Relaxed structures: I-42d CuBS2(110) on I-42d CuInSe2(110)

3 cells of CuBS2(110) on 2 of CuInSe2(110), with [1-10] along [1-11]; the film is strained by +4.7% and −4.6% in the plane and +0.3% along its normal. The learned potential PET-MAD placed the film on the substrate, for up to three pairs of terminations. DFT then relaxed up to 6 Å on each side of the interface, with the rest of the substrate held and the rest of the film rigid, and the same atoms of each slab alone.

The interface (33 B, 55 Cu, 22 In, 66 S and 44 Se atoms), relaxed in r2SCAN+rVV10:
220
Lattice="7.1032 0 0 2.323 13.3781 0 0 0 56" pbc="T T F"
Se 2.553 0.927 7.305
Se 7.266 7.616 7.305
Se 4.715 4.078 7.472
Se 2.325 10.767 7.472
Cu 2.667 3.074 8.193
In 5.195 6.515 8.177
Cu 7.38 9.763 8.193
In 2.805 13.204 8.177
Cu 3.309 0.126 9.414
Cu 8.022 6.815 9.414
Se 1.193 4.343 9.518
Se 5.906 11.032 9.518
In 5.916 3.265 9.619
In 3.526 9.954 9.619
Se 5.732 0.689 9.749
Se 3.342 7.378 9.749
Se 2.285 0.762 11.518
Se 6.998 7.451 11.518
In 2.359 3.377 11.641
Cu 4.705 6.684 11.625
In 7.072 10.066 11.641
Cu 9.418 13.373 11.625
Se 4.801 4.273 11.776
Se 2.411 10.962 11.776
Se 5.988 0.937 13.566
Se 3.598 7.626 13.566
In 3.552 0 13.69
Cu 5.908 3.345 13.69
In 1.161 6.689 13.69
Cu 3.518 10.034 13.69
Se 1.099 4.08 13.813
Se 5.812 10.769 13.813
Se 4.65 4.08 15.612
Se 2.26 10.769 15.612
In 0 0 15.735
Cu 2.357 3.345 15.735
In 4.713 6.689 15.735
Cu 7.07 10.034 15.735
Se 2.436 0.937 15.859
Se 7.149 7.626 15.859
Se 1.241 4.282 17.657
Se 5.954 10.971 17.657
Cu 3.552 0 17.781
In 5.908 3.345 17.781
Cu 1.161 6.689 17.781
In 3.518 10.034 17.781
Se 5.845 0.735 17.904
Se 3.455 7.424 17.904
Se 2.294 0.735 19.703
Se 7.007 7.424 19.703
Cu 0 0 19.827
In 2.357 3.345 19.827
Cu 4.713 6.689 19.827
In 7.07 10.034 19.827
Se 4.793 4.282 19.95
Se 2.403 10.971 19.95
Se 5.988 0.937 21.749
Se 3.598 7.626 21.749
In 3.552 0 21.872
Cu 5.908 3.345 21.872
In 1.161 6.689 21.872
Cu 3.518 10.034 21.872
Se 1.099 4.08 21.996
Se 5.812 10.769 21.996
Se 2.221 10.784 23.716
Se 4.668 4.063 23.808
In 0.011 0.009 23.911
In 4.68 6.667 23.925
Cu 7.068 9.958 23.888
Se 2.428 0.997 24.016
Cu 2.338 3.427 23.974
Se 7.126 7.569 24.076
Se 5.905 11.059 25.675
In 3.531 10.001 25.817
Cu 3.489 0.085 25.965
In 5.975 3.342 25.963
Se 1.283 4.329 25.961
Se 3.316 7.421 26.028
Se 5.857 0.739 26.078
Cu 8.096 6.76 26.165
Cu 2.787 13.204 27.413
Cu 4.724 6.573 27.711
In 7.119 10.067 27.712
In 2.609 2.959 27.757
Se 2.433 10.92 27.943
Se 6.844 7.586 28.04
Se 2.575 0.455 28.11
Se 4.851 4.241 28.118
S 4.055 6.947 30.134
S 0.75 2.419 30.177
S 7.131 11.391 30.186
Cu 6.171 7.669 30.638
S 4.859 2.11 30.769
S 8.131 6.486 30.796
S 4.105 11.014 30.757
Cu 9.179 12.04 30.844
Cu 2.768 3.073 30.87
B 6.437 3.108 31.042
B 5.658 11.998 31.023
B 2.621 7.444 31.064
Cu 4.295 5.744 32.045
Cu 1.207 1.219 32.088
Cu 7.53 10.09 32.057
S 3.177 0.008 32.219
S 6.288 4.509 32.216
S 2.402 8.907 32.2
B 4.728 1.118 32.398
B 7.887 5.567 32.423
B 3.954 10.012 32.394
S 5.623 8.941 32.542
S 6.413 0.05 32.573
S 2.458 4.496 32.607
S 3.627 11.186 33.937
S 4.441 2.268 33.95
S 7.586 6.739 33.954
B 2.789 3.36 34.136
B 5.931 7.827 34.114
B 9.069 12.282 34.124
Cu 6.415 3.341 34.216
Cu 2.462 7.808 34.222
Cu 5.601 12.246 34.23
S 1.275 2.201 34.274
S 4.418 6.666 34.271
S 7.564 11.111 34.26
S 2.837 4.44 35.73
S 5.979 8.899 35.73
S 9.121 13.358 35.73
Cu 4.834 1.123 35.832
Cu 7.976 5.582 35.832
Cu 4.015 10.041 35.832
B 1.195 1.141 35.906
B 4.337 5.6 35.906
B 7.479 10.059 35.906
S 2.86 0.051 36.103
S 6.002 4.51 36.103
S 2.041 8.97 36.103
S 0.879 2.28 37.459
S 4.021 6.739 37.459
S 7.163 11.198 37.459
Cu 2.85 3.351 37.732
B 6.318 3.37 37.655
B 2.356 7.83 37.655
Cu 5.992 7.81 37.732
B 5.498 12.289 37.655
Cu 9.134 12.27 37.732
S 4.817 2.21 37.831
S 7.959 6.669 37.831
S 3.998 11.129 37.831
S 6.388 4.44 39.26
S 2.427 8.899 39.26
S 5.569 13.358 39.26
Cu 1.283 1.123 39.361
B 4.747 1.141 39.435
Cu 4.425 5.582 39.361
B 7.889 5.6 39.435
Cu 7.567 10.041 39.361
B 3.928 10.059 39.435
S 6.411 0.051 39.632
S 2.45 4.51 39.632
S 5.592 8.97 39.632
S 4.43 2.28 40.988
S 7.572 6.739 40.988
S 3.611 11.198 40.988
B 2.766 3.37 41.184
B 5.908 7.83 41.184
B 9.05 12.289 41.184
Cu 6.401 3.351 41.261
Cu 2.44 7.81 41.261
Cu 5.582 12.27 41.261
S 1.265 2.21 41.36
S 4.407 6.669 41.36
S 7.549 11.129 41.36
S 2.837 4.44 42.789
S 5.979 8.899 42.789
S 9.121 13.358 42.789
Cu 4.834 1.123 42.89
Cu 7.976 5.582 42.89
Cu 4.015 10.041 42.89
B 1.195 1.141 42.964
B 4.337 5.6 42.964
B 7.479 10.059 42.964
S 2.86 0.051 43.161
S 6.002 4.51 43.161
S 2.041 8.97 43.161
S 0.878 2.281 44.531
S 4.02 6.74 44.531
S 7.162 11.2 44.531
B 6.311 3.371 44.697
B 2.35 7.83 44.697
B 5.492 12.289 44.697
Cu 2.864 3.333 44.783
Cu 6.006 7.792 44.783
Cu 9.149 12.252 44.783
S 4.83 2.194 44.885
S 7.972 6.654 44.885
S 4.011 11.113 44.885
S 6.385 4.449 46.278
S 2.424 8.908 46.278
S 5.566 13.367 46.278
B 4.776 1.097 46.493
B 7.918 5.557 46.493
B 3.957 10.016 46.493
Cu 1.362 1.348 46.624
Cu 4.504 5.808 46.624
Cu 7.646 10.267 46.624
S 6.503 0.069 46.692
S 2.541 4.529 46.692
S 5.683 8.988 46.692
B 2.64 2.971 47.743
B 5.782 7.43 47.743
B 8.924 11.889 47.743
Cu 6.479 3.021 47.966
Cu 2.518 7.48 47.966
Cu 5.66 11.94 47.966
S 4.371 2.137 48.066
S 7.513 6.596 48.066
S 3.552 11.055 48.066
S 1.31 2.291 48.712
S 4.452 6.75 48.712
S 7.594 11.209 48.712

The strained slab of I-42d CuBS2(110) alone (33 B, 33 Cu and 66 S atoms), relaxed in r2SCAN+rVV10:
132
Lattice="7.1032 0 0 2.323 13.3781 0 0 0 32" pbc="T T F"
S 0.876 2.376 6.704
S 4.018 6.835 6.704
S 7.16 11.294 6.704
S 4.919 2.081 7.305
S 8.061 6.539 7.304
S 4.1 10.999 7.304
Cu 2.852 3.052 7.509
Cu 5.994 7.511 7.509
Cu 9.136 11.97 7.509
B 6.56 3 7.589
B 2.598 7.459 7.589
B 5.74 11.918 7.589
Cu 1.223 1.213 8.65
Cu 4.365 5.673 8.65
Cu 7.507 10.132 8.65
S 6.347 4.434 8.756
S 2.386 8.894 8.756
S 5.528 13.353 8.756
B 4.742 1.096 8.948
B 7.884 5.556 8.948
B 3.923 10.015 8.948
S 6.431 0.054 9.165
S 2.47 4.513 9.165
S 5.612 8.973 9.165
S 4.441 2.26 10.505
S 7.583 6.719 10.505
S 3.622 11.178 10.505
B 2.79 3.362 10.702
B 5.932 7.822 10.702
B 9.074 12.281 10.702
S 1.283 2.195 10.843
Cu 6.416 3.327 10.791
S 4.425 6.654 10.843
Cu 2.455 7.786 10.791
S 7.567 11.114 10.843
Cu 5.597 12.246 10.791
S 2.846 4.435 12.302
S 5.988 8.894 12.302
S 9.13 13.354 12.302
Cu 4.843 1.118 12.404
Cu 7.985 5.577 12.404
Cu 4.024 10.037 12.404
B 1.204 1.136 12.478
B 4.346 5.595 12.478
B 7.488 10.055 12.478
S 2.869 0.046 12.675
S 6.011 4.505 12.675
S 2.05 8.965 12.675
S 0.888 2.275 14.031
S 4.03 6.734 14.031
S 7.172 11.193 14.031
B 6.327 3.365 14.227
B 2.366 7.825 14.227
B 5.508 12.284 14.227
Cu 2.859 3.346 14.304
Cu 6.001 7.805 14.304
Cu 9.143 12.265 14.304
S 4.826 2.205 14.403
S 7.968 6.664 14.403
S 4.007 11.124 14.403
S 6.397 4.435 15.831
S 2.436 8.894 15.831
S 5.578 13.354 15.831
Cu 1.292 1.118 15.933
Cu 4.434 5.577 15.933
Cu 7.576 10.037 15.933
B 4.756 1.136 16.007
B 7.898 5.595 16.007
B 3.937 10.055 16.007
S 6.42 0.046 16.204
S 2.459 4.505 16.204
S 5.601 8.965 16.204
S 4.439 2.275 17.56
S 7.582 6.734 17.56
S 3.62 11.193 17.56
Cu 6.41 3.346 17.833
B 2.775 3.365 17.756
Cu 2.449 7.805 17.833
B 5.917 7.825 17.756
Cu 5.591 12.265 17.833
B 9.059 12.284 17.756
S 1.274 2.205 17.932
S 4.416 6.664 17.932
S 7.559 11.124 17.932
S 2.846 4.435 19.361
S 5.988 8.894 19.361
S 9.13 13.354 19.361
B 1.204 1.136 19.536
Cu 4.843 1.118 19.462
B 4.346 5.595 19.536
Cu 7.985 5.577 19.462
Cu 4.024 10.037 19.462
B 7.488 10.055 19.536
S 2.869 0.046 19.733
S 6.011 4.505 19.733
S 2.05 8.965 19.733
S 0.887 2.276 21.103
S 4.029 6.736 21.103
S 7.171 11.195 21.103
B 6.32 3.366 21.269
B 2.359 7.825 21.269
B 5.501 12.285 21.269
Cu 2.873 3.328 21.355
Cu 6.015 7.787 21.355
Cu 9.158 12.247 21.355
S 4.839 2.189 21.457
S 7.981 6.649 21.457
S 4.02 11.108 21.457
S 6.394 4.444 22.85
S 2.433 8.903 22.85
S 5.575 13.362 22.85
B 4.785 1.093 23.065
B 7.927 5.552 23.065
B 3.966 10.011 23.065
Cu 1.371 1.344 23.196
Cu 4.513 5.803 23.196
Cu 7.655 10.262 23.196
S 6.512 0.065 23.264
S 2.55 4.524 23.264
S 5.693 8.983 23.264
B 2.649 2.966 24.315
B 5.791 7.425 24.315
B 8.933 11.885 24.315
Cu 6.488 3.016 24.538
Cu 2.527 7.475 24.538
Cu 5.669 11.935 24.538
S 4.38 2.132 24.638
S 7.522 6.591 24.638
S 3.561 11.05 24.638
S 1.319 2.286 25.284
S 4.461 6.745 25.284
S 7.603 11.204 25.284
